Relaxed point defects in Sr2YTaO6 (I4/m)

Each is one defect in a periodic cell, named by the atoms that it adds and removes. Nearby atoms may have rearranged, and its site needn't be the most stable one. Unless it was free, the lattice is the bulk crystal's, which may come from another functional.

Ta in place of one O atom (O35Sr12Ta7Y6, charge +7), loosely relaxed in r2SCAN:
60
Lattice="2.8983 -8.6948 -4.2051 8.6948 -2.8983 4.2051 -2.8983 -8.6948 4.2051" pbc="T T T"
O 2.242 -8.544 -2.006
Sr 2.881 -5.766 -2.019
Ta 1.683 -10.485 -1.569
O 1.703 -12.261 -0.756
O 3.586 -10.324 -0.685
O 4.609 -7.622 -0.427
O 1.357 -4.054 -0.389
O 4.505 -13.357 -0.226
O 7.66 -12.683 -0.148
Y 5.735 -11.485 -0.108
Y 0.076 -17.395 0.028
Ta 2.94 -14.618 -0.031
O 1.042 -9.642 0.009
Ta 3.001 -8.44 0.044
O 1.198 -15.509 0.089
O 6.949 -9.659 0.106
O 1.949 -6.899 0.213
O 4.009 -4.559 0.158
O 2.822 -14.089 1.846
Sr 0.688 -3.67 1.849
O 8.733 -8.841 1.867
O 3.266 -8.711 1.906
O 2.961 -2.801 1.861
Sr 2.978 -17.61 1.95
Sr 5.683 -14.147 1.993
Sr 2.868 -11.524 1.973
Sr 8.177 -11.288 1.991
Sr -0.086 -8.679 1.999
O 8.494 -13.869 2.131
O 0.333 -11.817 2.08
O 5.686 -11.567 2.18
O -0.08 -5.979 2.195
Sr 3.144 -5.76 2.195
O 5.707 -17.719 2.28
Sr 5.838 -8.678 2.287
O 5.897 -5.739 2.29
Sr 8.542 -5.654 2.278
Ta 0.1 -11.608 4.008
O 1.666 -10.434 4.002
O -1.118 -9.971 3.995
Ta 5.635 -17.168 4.137
O 7.525 -16.697 4.121
O 4.885 -15.483 4.089
Y 2.906 -14.412 4.075
O 4.007 -12.547 4.084
Y 8.69 -8.76 4.095
O 7.366 -10.493 4.186
Ta 5.77 -5.722 4.24
Y 8.298 -14.668 4.295
Ta 5.654 -11.552 4.266
O 4.787 -9.797 4.251
Y 2.961 -8.686 4.259
O 1.087 -7.446 4.348
O 6.914 -7.336 4.288
O 4.173 -6.741 4.417
O 6.742 -13.186 4.515
O 7.627 -4.826 4.816
Sr 2.742 -11.627 6.078
O 5.442 -11.51 6.305
Sr 5.933 -8.757 6.257

Ta in place of one O atom (O35Sr12Ta7Y6, charge -1), loosely relaxed in r2SCAN:
60
Lattice="2.8983 -8.6948 -4.2051 8.6948 -2.8983 4.2051 -2.8983 -8.6948 4.2051" pbc="T T T"
Y 2.918 -8.628 -4.107
Sr 3.478 -12.035 -1.861
Sr 2.829 -5.724 -1.949
O 4.461 -7.603 -0.523
O 4.639 -13.457 -0.164
O 7.621 -12.836 -0.233
O 1.075 -9.715 -0.174
Ta 2.902 -8.741 -0.224
O 9.685 -10.316 -0.111
Y -0.01 -11.649 0.03
Y 5.852 -11.56 0.041
O 1.293 -3.931 0.034
Ta 2.892 -14.517 0.087
O 1.918 -12.81 0.118
O 1.861 -6.987 0.108
Y 0.031 -5.761 0.06
O 3.969 -4.594 0.101
O 4.042 -10.349 0.187
O 7.008 -9.642 0.196
O 1.227 -15.508 0.347
O 2.729 -8.813 1.916
Sr 2.999 -17.462 2.003
O 8.398 -14.568 2.031
Sr 5.813 -14.471 2.031
O 3.231 -14.358 2.007
Ta 10.089 -13.084 2.047
Sr 8.271 -10.968 1.976
Sr 0.105 -8.659 1.97
O 8.8 -8.512 2.014
O 2.98 -2.674 1.998
Sr 2.957 -11.563 2.143
Sr 3.034 -5.835 2.107
O 5.675 -17.33 2.179
O 0.186 -11.684 2.231
Sr 5.693 -8.59 2.182
O 5.822 -6.005 2.153
Sr 8.611 -5.83 2.193
O 5.847 -11.809 2.271
O -0.178 -5.87 2.273
O -0.946 -9.851 4.012
Ta 5.844 -17.289 4.147
O 4.757 -9.898 4.097
Y 2.884 -8.696 4.12
O 4.072 -6.882 4.11
O 7.579 -16.429 4.168
O 4.864 -15.581 4.177
Y 2.924 -14.499 4.18
Ta 0.07 -11.53 4.178
O 1.793 -10.603 4.24
O 7.431 -10.477 4.237
O 1.007 -7.52 4.175
O 6.829 -7.49 4.234
O 7.528 -4.705 4.175
O 4.087 -12.611 4.308
Ta 5.79 -11.626 4.296
Ta 5.787 -5.794 4.253
O 6.852 -13.258 4.53
Sr 2.938 -11.569 6.305
O 5.684 -11.386 6.253
Sr 5.836 -8.729 6.264

Ta in place of one O atom (O35Sr12Ta7Y6, charge +2, atomic moments summing to 0.7 μB), loosely relaxed in r2SCAN:
60
Lattice="2.8983 -8.6948 -4.2051 8.6948 -2.8983 4.2051 -2.8983 -8.6948 4.2051" pbc="T T T"
Sr 2.754 -5.64 -2.053
Ta 1.935 -10.052 -1.698
O 3.778 -10.296 -0.76
O 4.531 -13.455 -0.27
O 7.545 -12.787 -0.159
O 9.697 -10.338 -0.202
O 1.291 -4.071 -0.168
Y 5.627 -11.505 -0.082
O 4.033 -4.561 -0.108
O 1.794 -12.92 -0.007
O 4.701 -7.641 -0.014
Ta 2.887 -14.587 0.061
O 6.953 -9.731 0.079
Ta 2.939 -8.483 0.152
O 1.273 -9.772 0.272
O 1.963 -6.868 0.312
O 1.256 -15.615 0.475
Sr 8.214 -11.272 1.759
O 2.937 -3.048 1.92
Sr 2.885 -17.373 2.037
O 3.253 -14.443 1.988
O 3.289 -9.059 2.013
O 8.754 -8.723 1.951
Sr 0.387 -3.679 2.016
Sr 5.791 -14.41 2.104
O 8.697 -13.905 2.059
Sr 2.792 -11.62 2.133
Sr -0.106 -8.717 2.092
O 5.521 -17.323 2.181
O -0.041 -11.614 2.177
O 5.581 -11.608 2.157
Sr 5.83 -8.649 2.204
O -0.311 -6.055 2.237
Sr 8.717 -5.751 2.163
Sr 3.214 -5.642 2.176
O 5.972 -5.688 2.314
O 7.492 -16.359 4.029
O 7.435 -10.569 3.988
Ta 5.771 -17.314 4.121
Ta 0.014 -11.574 4.148
O 1.037 -7.543 4.068
Y 8.678 -20.193 4.191
Y 2.977 -14.462 4.192
Y 8.646 -14.485 4.217
O 6.744 -13.289 4.246
Ta 5.732 -11.594 4.204
O 1.678 -10.525 4.156
O -1.062 -9.928 4.199
Y 8.68 -8.817 4.161
Y 2.921 -8.689 4.183
O 4.845 -15.61 4.31
O 4.023 -12.517 4.272
Ta 5.841 -5.709 4.28
O 4.811 -9.842 4.359
O 6.923 -7.373 4.377
O 4.239 -6.813 4.372
O 7.63 -4.719 4.606
O 5.927 -11.558 6.206
Sr 2.802 -11.511 6.246
Sr 5.841 -8.774 6.327

Ta in place of one O atom (O35Sr12Ta7Y6, charge +4, atomic moments summing to 0.7 μB), loosely relaxed in r2SCAN:
60
Lattice="2.8983 -8.6948 -4.2051 8.6948 -2.8983 4.2051 -2.8983 -8.6948 4.2051" pbc="T T T"
Sr 2.765 -5.615 -2.033
Ta 1.842 -10.131 -1.817
O 3.67 -10.209 -0.877
O 4.526 -13.44 -0.244
O 9.686 -10.357 -0.157
O 1.33 -4.084 -0.188
O 7.538 -12.796 -0.129
Y 5.633 -11.505 -0.065
O 1.182 -9.658 -0.053
O 4.051 -4.544 -0.106
O 1.796 -12.902 0.006
O 4.687 -7.676 -0.039
Ta 2.877 -14.582 0.077
O 6.947 -9.736 0.087
Ta 3.022 -8.507 0.181
O 1.989 -6.944 0.335
O 1.264 -15.624 0.538
Sr 8.205 -11.27 1.792
O 3.209 -9.129 1.946
O 2.926 -3.039 1.937
Sr 2.959 -17.377 1.993
O 3.25 -14.435 2.009
O 8.74 -8.732 1.97
Sr 0.438 -3.73 2.026
Sr 5.765 -14.415 2.109
O 8.705 -13.969 2.068
Sr -0.103 -8.711 2.067
O 5.56 -17.317 2.184
Sr 2.782 -11.73 2.227
O 5.575 -11.604 2.168
O 0.042 -11.512 2.177
Sr 8.703 -5.778 2.164
Sr 3.203 -5.602 2.188
Sr 5.897 -8.675 2.255
O -0.31 -6.057 2.253
O 5.964 -5.695 2.323
O 7.417 -10.528 3.985
Y 8.702 -20.138 4.123
Ta 5.767 -17.33 4.134
O 7.498 -16.385 4.069
O 1.043 -7.529 4.072
Y 2.994 -14.458 4.21
Ta 0.015 -11.552 4.161
Ta 5.734 -11.586 4.2
O 1.68 -10.513 4.214
O -1.081 -9.922 4.215
Y 8.701 -8.82 4.177
Y 2.908 -8.698 4.198
O 4.838 -15.626 4.32
Y 8.591 -14.541 4.253
O 6.753 -13.274 4.263
O 4.039 -12.532 4.319
O 4.801 -9.829 4.308
O 4.233 -6.824 4.329
Ta 5.796 -5.741 4.258
O 6.952 -7.341 4.376
O 7.667 -4.683 4.65
O 5.953 -11.48 6.205
Sr 2.805 -11.499 6.268
Sr 5.835 -8.754 6.29

Ta in place of one O atom (O35Sr12Ta7Y6, charge +6, atomic moments summing to 0.8 μB), loosely relaxed in r2SCAN:
60
Lattice="2.8983 -8.6948 -4.2051 8.6948 -2.8983 4.2051 -2.8983 -8.6948 4.2051" pbc="T T T"
Sr 5.814 -8.902 -2.195
O 2.339 -8.556 -2.039
Sr 2.864 -5.775 -2.004
Ta 1.723 -10.482 -1.694
O 1.693 -12.29 -0.757
O 3.68 -10.316 -0.58
O 1.329 -4.023 -0.357
O 4.602 -7.624 -0.347
O 4.52 -13.386 -0.191
O 7.637 -12.683 -0.164
Y 5.734 -11.477 -0.088
Ta 2.931 -14.622 -0.016
O 1.171 -15.473 0.083
O 1.197 -9.708 0.098
O 6.961 -9.662 0.114
Ta 2.97 -8.5 0.077
O 1.903 -6.934 0.177
O 3.981 -4.563 0.178
O 2.78 -14.084 1.854
Sr 2.832 -11.518 1.914
O 8.753 -8.862 1.87
Sr 0.71 -3.673 1.929
O 2.976 -2.757 1.864
Sr 5.706 -14.15 2.012
Sr 8.217 -11.338 2.028
Sr -0.052 -8.675 1.962
O 3.248 -8.621 1.965
O 8.491 -13.964 2.077
O 0.31 -11.845 2.098
O 5.704 -11.567 2.181
O -0.067 -6.001 2.206
Sr 3.113 -5.824 2.168
O 5.735 -17.744 2.299
Sr 5.818 -8.653 2.254
O 5.873 -5.751 2.258
Sr 8.544 -5.633 2.265
Ta 0.088 -11.597 4.02
O 1.678 -10.456 3.978
O -1.106 -9.948 3.967
Ta 5.645 -17.172 4.146
O 7.519 -16.648 4.129
O 4.861 -15.499 4.085
Y 2.882 -14.411 4.079
O 4.011 -12.546 4.076
Y 8.682 -8.733 4.1
O 7.38 -10.491 4.187
O 4.799 -9.777 4.242
Y -2.81 -8.678 4.197
Ta 5.736 -5.719 4.219
Y 8.371 -14.633 4.278
Ta 5.651 -11.536 4.256
Y 2.944 -8.694 4.273
O 6.895 -7.33 4.267
O 1.051 -7.467 4.393
O 4.131 -6.743 4.395
O 6.761 -13.172 4.478
O 7.547 -4.74 4.675
Sr 2.73 -11.643 6.078
O 5.442 -11.508 6.28
Sr 5.939 -8.703 6.258

Ta in place of one O atom (O35Sr12Ta7Y6, charge -2, atomic moments summing to 0.8 μB), loosely relaxed in r2SCAN:
60
Lattice="2.8983 -8.6948 -4.2051 8.6948 -2.8983 4.2051 -2.8983 -8.6948 4.2051" pbc="T T T"
Y 2.895 -8.629 -4.13
Sr 2.821 -5.727 -1.957
Sr 3.467 -12.018 -1.809
Ta 2.852 -8.823 -0.269
O 4.53 -7.651 -0.301
O 4.657 -13.496 -0.161
O 7.629 -12.822 -0.218
O 9.694 -10.303 -0.124
O 1.044 -9.656 -0.061
Y 0.044 -11.62 0.014
Y 5.86 -11.58 0.036
O 1.82 -6.988 0.001
Y 0.017 -5.745 0.049
Ta 2.902 -14.526 0.089
O 3.963 -4.591 0.116
O 1.279 -3.917 0.06
O 1.936 -12.822 0.151
O 4.016 -10.406 0.227
O 7.016 -9.658 0.204
O 1.226 -15.507 0.346
Sr 2.943 -17.424 2.043
O 8.432 -14.566 2.016
O 3.224 -14.38 2.023
Ta 10.135 -13.079 2.018
Sr 8.323 -10.979 1.983
Sr 0.098 -8.613 1.988
O 2.827 -8.639 1.971
O 8.826 -8.494 2.004
O 2.986 -2.631 1.995
Sr 5.838 -14.465 2.055
Sr 5.561 -8.604 2.056
Sr 3.023 -5.955 2.058
O 5.675 -17.346 2.19
O 0.163 -11.724 2.231
Sr 2.962 -11.583 2.168
O 5.783 -6.029 2.161
Sr 8.655 -5.835 2.161
O 5.856 -11.824 2.262
O -0.175 -5.888 2.272
O -0.952 -9.855 3.977
O 7.49 -4.692 4.021
O 7.573 -16.398 4.141
O 4.742 -9.912 4.068
Y 2.885 -8.686 4.145
Ta 5.844 -17.285 4.154
O 4.859 -15.583 4.175
Y 2.912 -14.508 4.196
Ta 0.056 -11.522 4.182
O 1.793 -10.605 4.198
O 7.437 -10.473 4.221
O 0.989 -7.542 4.202
O 6.808 -7.507 4.222
O 4.062 -6.857 4.182
Ta 5.807 -5.795 4.234
O 4.101 -12.616 4.345
Ta 5.803 -11.613 4.286
O 6.853 -13.263 4.492
O 5.742 -11.33 6.226
Sr 5.823 -8.716 6.247
Sr 2.932 -11.57 6.314

Ta in place of one Sr atom (O36Sr11Ta7Y6, charge +3), loosely relaxed in r2SCAN:
60
Lattice="2.8983 -8.6948 -4.2051 8.6948 -2.8983 4.2051 -2.8983 -8.6948 4.2051" pbc="T T T"
Y 2.861 -8.645 -4.102
Sr 2.744 -11.742 -2.22
Sr 5.694 -8.656 -2.136
O 3.155 -9.233 -1.941
O 1.956 -6.7 -1.048
O 4.61 -13.486 -0.353
O 3.932 -4.811 -0.443
O 6.955 -9.726 -0.225
Ta 3.01 -14.414 0.029
O 7.655 -12.789 0.022
Y 5.803 -11.626 -0.013
Y 0.026 -11.545 0.006
O 1.167 -9.634 -0.036
Ta 2.99 -8.839 -0.022
Ta 8.61 -8.757 0.032
O 4.568 -7.668 -0.032
O 1.861 -12.818 0.053
O 9.676 -10.415 0.092
O 1.245 -4.017 0.062
O 3.969 -10.356 0.464
O 1.081 -15.322 1.035
O 2.564 -8.228 1.841
O 3.084 -3.042 1.901
O 8.645 -14.569 2.007
O 3.397 -14.235 1.969
O 8.22 -8.747 1.962
Sr 3.103 -5.77 1.981
Sr 5.906 -14.471 2.097
Ta 0.037 -14.171 2.135
Sr 8.619 -11.576 2.119
Sr 5.755 -8.691 2.106
Sr -0.063 -8.614 2.055
Sr 8.666 -5.834 2.116
O 6.028 -17.315 2.237
O 0.023 -11.967 2.197
O 5.852 -11.799 2.243
O 5.739 -5.82 2.179
Sr 2.976 -11.726 2.282
O -0.313 -6 2.284
O -1.048 -9.967 4.031
O 4.678 -9.921 4.018
O 4.927 -15.645 4.139
O 1.69 -10.598 4.109
Y 8.667 -8.727 4.137
Y 2.813 -8.637 4.141
O 4.103 -6.841 4.146
Y 3.024 -14.548 4.151
Ta -0.021 -11.555 4.189
O 7.485 -10.563 4.175
O 6.896 -7.431 4.224
Ta 5.779 -5.775 4.168
O 7.472 -4.705 4.168
Ta 5.796 -11.596 4.25
O 0.812 -7.562 4.274
O 6.861 -13.27 4.42
O 4.121 -12.63 4.429
O 7.563 -16.503 4.861
Sr 5.73 -8.685 6.097
O 5.829 -11.286 6.267
Sr 2.941 -11.519 6.364

Ta in place of one Sr atom (O36Sr11Ta7Y6, charge +2, atomic moments summing to 0.8 μB), loosely relaxed in r2SCAN:
60
Lattice="2.8983 -8.6948 -4.2051 8.6948 -2.8983 4.2051 -2.8983 -8.6948 4.2051" pbc="T T T"
Y 2.9 -8.609 -4.1
Sr 2.761 -11.682 -2.145
Sr 5.791 -8.702 -2.06
O 3.21 -9.208 -1.966
O 2.053 -6.812 -0.91
O 4.548 -13.471 -0.345
O 3.868 -4.76 -0.262
O 7.6 -12.84 -0.078
O 1.19 -9.654 -0.051
Ta 2.977 -8.757 -0.054
Ta 2.914 -14.454 0.041
O 1.872 -12.775 0.005
Y 0 -11.584 0.007
Y 5.779 -11.607 0.005
O 7.001 -9.744 -0.024
O 4.633 -7.683 -0.023
Ta 2.867 -2.882 0.004
Ta 8.703 -8.718 0.052
O 9.661 -10.461 0.154
O 1.24 -4.019 0.24
O 3.966 -10.314 0.424
O 1.066 -15.323 0.861
O 2.564 -8.197 1.83
O 3.074 -2.797 1.929
Sr 5.849 -14.474 2.029
O 8.604 -14.482 2.005
O 3.347 -14.207 1.967
Sr -0.057 -8.629 2.029
O 8.357 -8.517 1.987
Sr 8.604 -11.66 2.087
Sr 5.833 -8.671 2.086
Sr 8.673 -5.853 2.144
Sr 3.092 -5.753 2.052
O 5.944 -17.474 2.212
Ta 0.028 -14.172 2.181
O -0.106 -12.104 2.196
O 5.824 -11.883 2.245
Sr 3.019 -11.717 2.225
O 5.779 -5.911 2.186
O -0.335 -6.065 2.289
O -1.107 -10.025 3.883
O 4.9 -15.662 4.036
O 1.647 -10.593 3.967
O 4.677 -9.93 3.953
Y 2.987 -14.52 4.137
O 7.479 -10.551 4.084
Y 2.813 -8.665 4.114
Y 8.717 -8.736 4.16
O 4.113 -6.879 4.188
Ta 5.801 -5.796 4.165
O 7.447 -4.688 4.172
Ta 5.788 -11.587 4.258
O 0.837 -7.566 4.309
O 6.911 -7.438 4.289
O 4.116 -12.62 4.449
O 6.881 -13.234 4.5
O 7.643 -16.559 4.567
O 5.803 -11.213 6.246
Sr 5.715 -8.663 6.15
Sr 2.957 -11.493 6.404

Ta in place of one Y atom (O36Sr12Ta7Y5, charge +2), loosely relaxed in r2SCAN:
60
Lattice="2.8983 -8.6948 -4.2051 8.6948 -2.8983 4.2051 -2.8983 -8.6948 4.2051" pbc="T T T"
O 2.917 -8.696 -2.176
Sr 2.856 -11.565 -2.128
Sr 5.773 -8.736 -2.131
O 1.217 -9.701 -0.053
O 1.925 -6.984 -0.071
O 1.157 -15.74 0
Ta 2.939 -14.514 0.004
O 4.598 -13.51 0
O 1.81 -12.883 -0.002
O 7.691 -12.741 -0.043
Y 5.79 -11.585 -0.014
O 3.893 -10.417 -0.045
O 9.957 -10.441 0.025
O 7.079 -9.776 0.022
Ta 2.912 -8.693 0.012
O 4.639 -7.711 -0.045
Y 0.011 -5.816 0.002
Y 5.796 -5.795 0.002
O 3.881 -4.591 0.003
O 1.154 -3.897 0.028
Ta 2.879 -2.94 0
Sr 0.011 -14.544 2.037
O 2.859 -14.5 1.99
O 8.718 -14.382 1.975
O 8.744 -8.765 1.981
O 2.929 -8.668 1.961
O 2.839 -2.809 1.976
Sr 5.804 -14.475 2.126
Sr 2.859 -11.604 2.094
Sr 8.731 -11.578 2.065
Sr -0.043 -8.714 2.143
Sr 5.839 -8.687 2.104
Sr 2.875 -5.815 2.082
O 5.859 -17.48 2.228
O 5.767 -11.611 2.244
O -0.057 -11.514 2.226
O -0.009 -5.89 2.231
O 5.849 -5.778 2.22
Sr 8.684 -5.747 2.164
Ta 5.817 -17.35 4.205
O 7.539 -16.387 4.174
O 4.81 -15.7 4.199
Y 8.68 -14.469 4.206
Ta 5.785 -11.592 4.191
O 1.619 -10.515 4.179
O 4.806 -9.867 4.247
O -1.257 -9.839 4.191
Ta -2.893 -8.696 4.203
Y 2.907 -8.708 4.217
O 1.012 -7.541 4.248
O 6.884 -7.399 4.215
O 4.095 -6.773 4.212
Ta 5.75 -5.775 4.203
O 7.548 -4.534 4.211
O 6.768 -13.302 4.276
O 4.059 -12.575 4.251
O 7.482 -10.586 4.263
Sr 2.927 -11.555 6.337
Sr 5.84 -8.741 6.338
O 5.776 -11.582 6.381

Ta in place of one Y atom (O36Sr12Ta7Y5, charge +1, atomic moments summing to 0.8 μB), loosely relaxed in r2SCAN:
60
Lattice="2.8983 -8.6948 -4.2051 8.6948 -2.8983 4.2051 -2.8983 -8.6948 4.2051" pbc="T T T"
Ta 2.899 -8.694 -4.205
Sr 2.867 -11.502 -2.148
O 2.944 -8.847 -2.111
Sr 5.757 -8.757 -2.109
O 1.773 -12.932 -0.297
O 7.665 -12.783 -0.231
O 1.886 -6.984 -0.208
O 4.571 -13.495 -0.061
O 4.621 -7.686 -0.091
Ta 2.929 -14.515 -0.004
Y 5.789 -11.595 -0.002
O 1.219 -9.724 0.04
Ta 2.899 -8.682 -0.019
Y 0.006 -5.805 0.008
Y 5.797 -5.796 0
Ta 2.876 -2.904 0.013
O 1.168 -15.761 0.057
O 3.915 -10.4 0.133
O 1.189 -3.926 0.123
O 9.923 -10.379 0.151
O 7.09 -9.809 0.154
O 3.942 -4.544 0.23
Sr 0.001 -14.479 2.031
O 2.722 -14.259 1.966
O 8.61 -14.16 1.972
O 2.86 -8.457 1.955
O 8.661 -8.465 1.993
O 2.838 -2.637 1.997
Sr 5.852 -14.438 2.132
Sr 2.858 -11.627 2.124
Sr 8.716 -11.585 2.07
Sr -0.02 -8.7 2.137
Sr 5.839 -8.658 2.084
Sr 2.848 -5.849 2.076
O 5.855 -17.649 2.209
O 0.034 -11.82 2.213
O 0.081 -6.126 2.234
O 5.972 -6.027 2.239
Sr 8.696 -5.807 2.175
O 5.837 -11.831 2.251
O 4.755 -15.741 3.976
O 7.506 -16.359 4.082
O 1.605 -10.476 4.053
O -1.228 -9.907 4.056
O 4.779 -9.888 4.073
Ta 5.82 -17.382 4.193
Y 8.691 -14.481 4.199
Ta 5.797 -11.604 4.225
O 7.476 -10.561 4.165
Y 2.907 -8.691 4.209
Ta 5.767 -5.771 4.21
O 7.527 -4.525 4.15
O 4.075 -12.6 4.296
O 4.125 -6.792 4.267
O 6.81 -13.302 4.415
O 1.029 -7.503 4.435
O 6.923 -7.354 4.5
Sr 2.94 -11.529 6.315
O 5.751 -11.439 6.317
Sr 5.832 -8.783 6.355

Co in place of one Y atom (CoO36Sr12Ta6Y5, atomic moments summing to 3.9 μB), loosely relaxed in r2SCAN:
60
Lattice="2.8983 -8.6948 -4.2051 8.6948 -2.8983 4.2051 -2.8983 -8.6948 4.2051" pbc="T T T"
Co 2.899 -8.694 -4.204
Sr 5.524 -8.644 -2.265
Sr 2.861 -11.413 -2.19
O 2.922 -8.859 -1.99
O 7.535 -12.915 -0.368
O 1.792 -12.867 -0.315
O 1.911 -6.951 -0.176
O 4.549 -13.414 -0.079
O 4.629 -7.67 -0.073
Ta 2.886 -14.486 -0.003
Y 5.796 -11.564 -0.045
Ta 2.882 -8.661 0.023
Y 0.018 -5.808 0.008
Y 5.797 -5.795 0
Ta 2.868 -2.936 0.044
O 1.307 -15.72 0.086
O 1.212 -9.724 0.146
O 10.108 -10.421 0.174
O 1.158 -3.908 0.164
O 3.967 -10.326 0.252
O 7.254 -9.918 0.276
O 3.965 -4.469 0.351
Sr -0.061 -14.585 1.932
Sr 5.832 -14.418 2.013
O 2.683 -14.182 1.988
O 8.578 -14.133 1.968
Sr 8.776 -11.585 2.008
O 2.862 -8.406 2.008
O 8.803 -8.439 1.956
O 2.693 -2.474 1.962
Sr 2.906 -11.601 2.133
Sr 5.791 -8.685 2.074
O 6.002 -17.813 2.244
O 5.833 -11.88 2.198
O -0.108 -11.846 2.25
Sr -0.079 -8.702 2.198
O 0.118 -6.154 2.238
O 6.013 -6.104 2.218
Sr 2.864 -5.868 2.192
Sr 8.757 -5.701 2.274
Sr 6.071 -2.947 2.266
O 4.731 -15.817 3.855
O 1.442 -10.368 3.931
O 7.537 -16.377 4.042
O 4.729 -9.96 3.954
O -1.412 -9.865 4.032
O 7.483 -10.562 4.06
O 7.389 -4.566 4.121
Ta 5.828 -17.35 4.162
Y 8.678 -14.477 4.198
Ta 5.814 -11.625 4.183
Ta 5.811 -5.8 4.209
O 4.067 -12.616 4.28
Y 2.9 -8.722 4.252
O 4.147 -6.872 4.284
O 6.785 -13.335 4.381
O 6.903 -7.42 4.521
O 1.16 -7.371 4.574
O 5.774 -11.427 6.196
Sr 5.835 -8.873 6.396

Co in place of one Y atom (CoO36Sr12Ta6Y5, charge +2, atomic moments summing to 3.8 μB), loosely relaxed in r2SCAN:
60
Lattice="2.8983 -8.6948 -4.2051 8.6948 -2.8983 4.2051 -2.8983 -8.6948 4.2051" pbc="T T T"
Sr 5.573 -8.644 -2.205
Sr 2.853 -5.949 -2.209
Sr 2.899 -11.388 -2.147
O 2.863 -8.739 -1.962
O 4.567 -13.493 -0.188
O 7.666 -12.771 -0.08
Y 5.815 -11.543 -0.06
Ta 2.947 -14.491 -0.041
O 1.799 -12.907 0
O 10.174 -10.503 0.036
O 4.642 -7.672 -0.023
O 1.905 -6.959 0.033
Y 5.789 -5.792 0.007
Ta 2.874 -2.988 0.005
O 1.141 -15.894 0.088
O 3.934 -10.379 0.076
Ta 2.894 -8.676 0.052
O 3.868 -4.585 0.076
O 1.117 -3.876 0.12
O 7.18 -9.82 0.189
O 1.235 -9.726 0.218
O 2.752 -2.573 1.927
O 2.867 -14.487 1.964
O 8.945 -14.196 1.956
Sr 8.815 -11.577 2.019
O 8.958 -8.736 1.952
O 3.062 -8.526 2.046
Sr 5.693 -14.355 2.102
Sr 2.916 -11.567 2.085
Sr 5.767 -8.741 2.108
Sr 2.952 -5.933 2.101
O 5.624 -11.75 2.162
O -0.261 -11.554 2.247
Sr -0.108 -8.708 2.182
O -0.217 -6.089 2.24
O 5.942 -17.719 2.281
O 5.84 -5.769 2.253
O 7.467 -10.567 3.985
O 1.516 -10.471 4.013
O 7.568 -16.403 4.08
O 4.811 -15.704 4.135
O 4.77 -9.902 4.142
O 7.59 -4.37 4.12
Ta 5.814 -17.295 4.198
Y 8.688 -14.474 4.2
O 6.783 -13.332 4.16
O 4.054 -12.614 4.235
Ta 5.801 -11.61 4.152
O -1.447 -9.773 4.169
Co -2.889 -8.697 4.205
Y 8.694 -8.708 4.2
O 6.884 -7.383 4.196
Y 2.882 -8.753 4.267
O 1.05 -7.504 4.309
Ta 5.727 -5.809 4.251
O 4.111 -6.786 4.4
O 5.849 -11.552 6.17
Sr 5.841 -14.339 6.404
Sr 3.129 -11.644 6.421
Sr 5.799 -8.914 6.369

Co in place of one Y atom (CoO36Sr12Ta6Y5, charge +4, atomic moments summing to 3.7 μB), loosely relaxed in r2SCAN:
60
Lattice="2.8983 -8.6948 -4.2051 8.6948 -2.8983 4.2051 -2.8983 -8.6948 4.2051" pbc="T T T"
Sr 2.889 -11.43 -2.158
Sr 5.653 -8.695 -2.169
Sr 2.866 -5.976 -2.19
O 2.896 -8.718 -2.103
O 4.638 -13.511 -0.109
Y 5.842 -11.547 -0.077
O 3.853 -4.639 -0.067
O 1.123 -15.963 0.047
Ta 3.024 -14.467 -0.018
O 7.731 -12.716 0.009
Y -0.001 -11.601 0.009
O 10.186 -10.481 0.01
O 3.934 -10.405 -0.021
Ta 2.915 -8.696 0.043
O 4.628 -7.679 -0.04
O 1.886 -7.013 0.009
Ta 2.909 -3.021 -0.024
O 1.788 -12.959 0.121
O 7.108 -9.755 0.069
O 1.25 -9.748 0.06
O 1.128 -3.871 0.055
O 2.784 -2.711 1.919
O 2.973 -14.6 1.971
O 8.867 -14.327 1.958
O 8.905 -8.88 1.955
O 3.048 -8.654 1.998
Sr 5.757 -14.414 2.145
Sr 8.842 -11.593 2.086
Sr 2.893 -11.544 2.081
Sr -0.116 -8.697 2.109
Sr 5.781 -8.725 2.102
Sr 2.928 -5.905 2.051
O 5.653 -11.638 2.198
O 5.748 -5.675 2.242
O 5.91 -17.563 2.282
O -0.224 -11.408 2.253
O -0.184 -5.962 2.253
Ta 5.783 -11.594 4.113
O 1.583 -10.534 4.126
O 6.9 -7.33 4.095
Ta 5.78 -17.269 4.229
O 7.562 -16.422 4.157
Y 2.898 -14.485 4.207
O 6.794 -13.28 4.21
O 7.449 -10.558 4.169
O 4.772 -9.89 4.243
O -1.483 -9.799 4.196
Y 8.686 -8.689 4.196
O 0.976 -7.563 4.2
Ta 5.669 -5.82 4.227
O 7.585 -4.307 4.177
O 4.838 -15.651 4.274
O 4.076 -12.596 4.272
Y 2.856 -8.746 4.264
O 4.054 -6.774 4.304
Sr 5.816 -14.315 6.399
Sr 3.041 -11.579 6.374
O 5.813 -11.557 6.376
Sr 5.809 -8.847 6.361
Co 5.807 -11.585 8.365
